Relaxed surfaces of Ag2MgPbS4 (I-4)

Miller indices refer to the conventional cell with roughly a = 5.9 Å, c = 11.1 Å. A slab's termination, or an adsorbate's site, needn't be the most stable one. Unless it was free, the lattice is the bulk crystal's, which may come from another functional.

A (100) slab (8 Ag, 4 Mg, 4 Pb and 16 S atoms), relaxed in r2SCAN+rVV10 with the first 16 atoms held:
32
Lattice="5.8423 0 0 0 11.3742 0 0 0 27.533" pbc="T T F"
S 4.35 1.379 11.551
S 1.42 4.309 11.624
S 4.414 7.066 11.633
S 1.502 9.996 11.56
Ag 0 0 13.052
Ag 2.921 2.844 13.052
Mg 0 5.687 13.052
Pb 2.921 8.531 13.052
S 4.423 4.309 14.481
S 1.428 7.066 14.472
S 4.341 9.996 14.545
S 1.493 1.379 14.554
Mg 2.921 0 15.973
Pb 0 2.844 15.973
Ag 2.921 5.687 15.973
Ag 0 8.531 15.973
S 3.903 9.802 8.638
Ag 5.748 11.263 8.626
S 1.481 1.642 8.734
Pb 5.573 3.117 9.942
Mg 2.876 0.097 10.066
Ag 5.419 9.091 10.368
Ag 3.513 5.004 10.709
S 4.431 1.352 17.421
S 1.239 4.37 17.506
S 1.417 10.159 17.469
S 4.63 7.036 17.56
Pb 2.188 7.788 18.05
Ag 3.259 3.209 18.417
Mg 5.575 5.449 19.147
S 3.44 4.765 20.345
S 1.939 6.195 20.381

A (112) slab (8 Ag, 4 Mg, 4 Pb and 16 S atoms), relaxed in r2SCAN+rVV10 with the first 8 atoms held:
32
Lattice="7.0292 0 0 0 8.2623 0 0 0 27.7935" pbc="T T F"
S 6.961 4.125 13.811
S 6.9 0.006 13.895
S 3.482 2.014 13.909
S 3.49 6.248 13.899
Mg 4.601 0 14.714
Pb 1.087 2.066 14.714
Ag 4.601 4.131 14.714
Ag 1.087 6.197 14.714
S 4.856 0.123 6.897
S 1.327 1.993 6.892
Pb 5.801 2.544 7.529
Mg 2.76 0.425 7.964
Ag 2.038 3.281 8.706
Ag 5.67 7.213 8.738
S 5.927 2.152 10.232
S 2.284 8.226 10.337
S 5.987 6.114 10.787
S 2.349 4.081 10.876
Ag 3.705 1.868 11.349
Ag 6.96 0.212 11.352
Mg 6.972 3.951 11.383
Pb 3.516 6.271 11.381
S 4.603 0.148 17.238
S 0.978 1.867 17.21
S 4.066 4.207 17.243
S 0.806 5.953 17.19
Ag 2.22 7.919 17.264
Ag 5.654 2.485 17.935
Mg 1.774 3.987 18.154
Pb 5.484 6.177 18.217
S 0.038 3.524 19.94
S 6.246 5.269 20.559

A (103) slab (8 Ag, 4 Mg, 4 Pb and 16 S atoms), relaxed in r2SCAN+rVV10 with the first 12 atoms held:
32
Lattice="5.8423 0 0 -2.9212 10.4471 0 0 0 26.6855" pbc="T T F"
Mg 2.921 3.741 11.185
S 1.493 5.683 11.569
Ag 2.921 7.74 11.981
S 1.42 9.736 12.432
Ag 0 1.291 12.776
S 4.35 3.301 13.115
Pb 0 5.289 13.571
S -1.42 7.339 13.987
Mg 0 9.288 14.366
S 1.493 0.782 14.749
Ag 2.921 2.839 15.161
S 1.42 4.835 15.612
S 1.483 6.527 7.317
Pb 1.956 4.05 7.746
S 1.391 10.366 8.364
Mg 2.539 8.25 8.548
S 4.183 4.205 9.158
Ag -0.54 2.013 9.292
Ag 0.155 6.017 9.395
S -1.389 8.01 9.976
Pb -0.064 10.139 10.414
S 1.474 1.803 10.725
Ag 3.325 6.568 16.092
S 1.603 8.724 16.176
Pb 0.004 0.394 16.779
S 4.514 2.47 17.12
Mg 0.045 4.486 17.651
Ag -0.039 9.365 17.738
S 3.814 5.752 18.338
Ag 2.408 2.191 18.523
S 1.229 0.07 18.943
S 2.177 4.575 19.043

A (213) slab (10 Ag, 5 Mg, 5 Pb and 20 S atoms), relaxed in r2SCAN+rVV10 with the first 16 atoms held:
40
Lattice="7.0292 0 0 2.4279 12.8362 0 0 0 25.4127" pbc="T T F"
Mg 4.601 7.107 10.673
S 6.961 11.325 10.875
Pb 8.116 9.101 11.211
S 1.062 0.516 11.513
Ag 4.601 11.096 11.749
S 4.472 2.467 12.035
Ag 5.688 0.254 12.286
S 1.054 4.402 12.571
Mg 2.173 2.248 12.824
S 4.533 6.466 13.027
Pb 5.688 4.242 13.362
S 8.091 8.493 13.664
Ag 2.173 6.237 13.9
S 4.472 10.445 14.186
Ag 5.688 8.231 14.438
S 8.084 12.379 14.723
S 2.48 11.999 7.675
S 6.305 9.291 7.956
S 3.6 1.017 8.276
Ag 4.152 10.36 8.331
Mg 7.222 11.707 8.52
S 7.009 3.198 8.71
Pb 1.172 1.011 8.995
S 6.734 7.814 9.354
Ag 4.64 2.957 9.525
S 3.742 5.241 9.452
Ag 1.601 4.404 10.061
S 3.475 9.228 10.491
Mg 2.23 10.273 14.991
S 2.27 1.597 15.158
Ag 6.867 1.538 15.371
S 5.574 3.652 15.85
Ag 2.974 3.821 15.888
Pb 5.722 12.034 15.919
Mg 6.64 5.685 16.542
S 1.945 5.935 16.473
S 5.249 7.553 16.9
Ag 7.068 9.019 17.124
S 2.157 9.985 17.406
Pb 2.972 7.652 18.285

A (101) slab (12 Ag, 6 Mg, 6 Pb and 24 S atoms), relaxed in r2SCAN+rVV10 with the first 24 atoms held:
48
Lattice="7.0292 0 0 -2.1734 10.6278 0 0 0 30.6118" pbc="T T F"
Ag 4.601 1.109 11.709
Ag 0 6.423 11.709
S 3.49 3.268 12.407
S -1.112 8.582 12.407
Ag 1.087 2.715 13.008
Ag 3.515 8.029 13.008
S -0.129 4.841 13.674
S 2.299 10.155 13.674
Mg 4.601 4.321 14.307
Mg 0 9.635 14.307
S 1.054 1.079 14.948
S 3.482 6.393 14.948
Pb 5.688 0.613 15.607
Pb 1.087 5.927 15.607
S 4.533 2.782 16.2
S -0.068 8.096 16.2
Ag 2.173 2.219 16.906
Ag 4.601 7.533 16.906
S 1.062 4.377 17.604
S 3.49 9.691 17.604
Ag 5.688 3.824 18.205
Ag 1.087 9.138 18.205
S 2.044 0.636 18.871
S 4.472 5.95 18.871
S 1.666 6.541 7.545
S 2.065 4.59 8.168
Ag -0.496 7.361 8.267
S 4.85 9.114 8.398
Mg 2.592 8.441 9.121
Mg 0.209 3.566 9.497
S 1.416 10.568 9.61
S 5.785 5.402 9.695
Pb -0.928 10.099 10.368
Pb 3.442 4.928 10.498
S 0.007 1.668 10.908
S 2.322 7.091 11.099
Mg 6.817 0.204 19.467
Mg 2.233 5.196 19.578
S 0.931 7.277 19.93
S 5.464 2.102 20.07
Pb -1.423 7.088 20.879
Ag 2.54 8.647 20.938
Pb 3.197 1.197 21.152
S 1.936 3.591 21.374
S 4.71 9.389 21.488
Ag -0.628 3.748 21.593
Ag 3.756 4.668 22.385
S 5.785 5.72 22.973
